Relaxed structures: P4/nmm NdSF(001) on Fm-3m CaS(100)

1 cell of NdSF(001) on 1 of CaS(100), with [010] along [011]; the film is strained by +2.2% and +2.2% in the plane and −2.4% along its normal. The learned potential PET-MAD placed the film on the substrate, for up to three pairs of terminations. DFT then relaxed up to 6 Å on each side of the interface, with the rest of the substrate held and the rest of the film rigid, and the same atoms of each slab alone.

The interface (7 Ca, 6 F, 6 Nd and 13 S atoms), relaxed in r2SCAN+rVV10:
32
Lattice="4.0193 0 0 0 4.0193 0 0 0 51.84" pbc="T T F"
S 2.013 2.008 6.783
Ca 0.003 4.017 6.864
Ca 2.012 2.009 9.623
S 0.001 4.019 9.657
Ca 0 0 12.48
S 2.01 2.01 12.48
S 0 0 15.322
Ca 2.01 2.01 15.322
Ca 0 0 18.164
S 2.01 2.01 18.164
Ca 2.008 2.008 21.035
S 4.018 4.017 20.992
Ca 4.017 4.016 23.797
S 2.007 2.006 23.945
S 4.015 4.014 26.479
Nd 2.006 2.004 27.181
F 4.015 2.003 28.743
F 2.005 4.012 28.744
Nd 4.015 4.012 30.28
S 2.005 2.003 31.09
S 4.015 4.012 33.146
Nd 2.005 2.003 33.951
F 4.014 2.002 35.484
F 2.005 4.013 35.487
Nd 4.015 4.012 37.019
S 2.005 2.003 37.825
S 4.015 4.012 39.882
Nd 2.004 2 40.73
F 4.017 1.998 42.337
F 2.011 4.011 42.338
Nd 4.016 4.01 43.966
S 2.006 2.006 44.869

The strained slab of P4/nmm NdSF(001) alone (6 F, 6 Nd and 6 S atoms), relaxed in r2SCAN+rVV10:
18
Lattice="4.0193 0 0 0 4.0193 0 0 0 32" pbc="T T F"
S 4.011 4.01 6.819
Nd 2.001 2 7.715
F 4.011 2 9.257
F 2.001 4.009 9.257
Nd 4.011 4.01 10.789
S 2.001 2 11.603
S 4.011 4.009 13.66
Nd 2.001 2 14.465
F 4.01 1.999 15.998
F 2.001 4.01 16.001
Nd 4.011 4.01 17.533
S 2.001 2 18.339
S 4.011 4.009 20.396
Nd 2 1.998 21.244
F 4.013 1.995 22.851
F 2.007 4.008 22.852
Nd 4.012 4.007 24.48
S 2.002 2.003 25.383
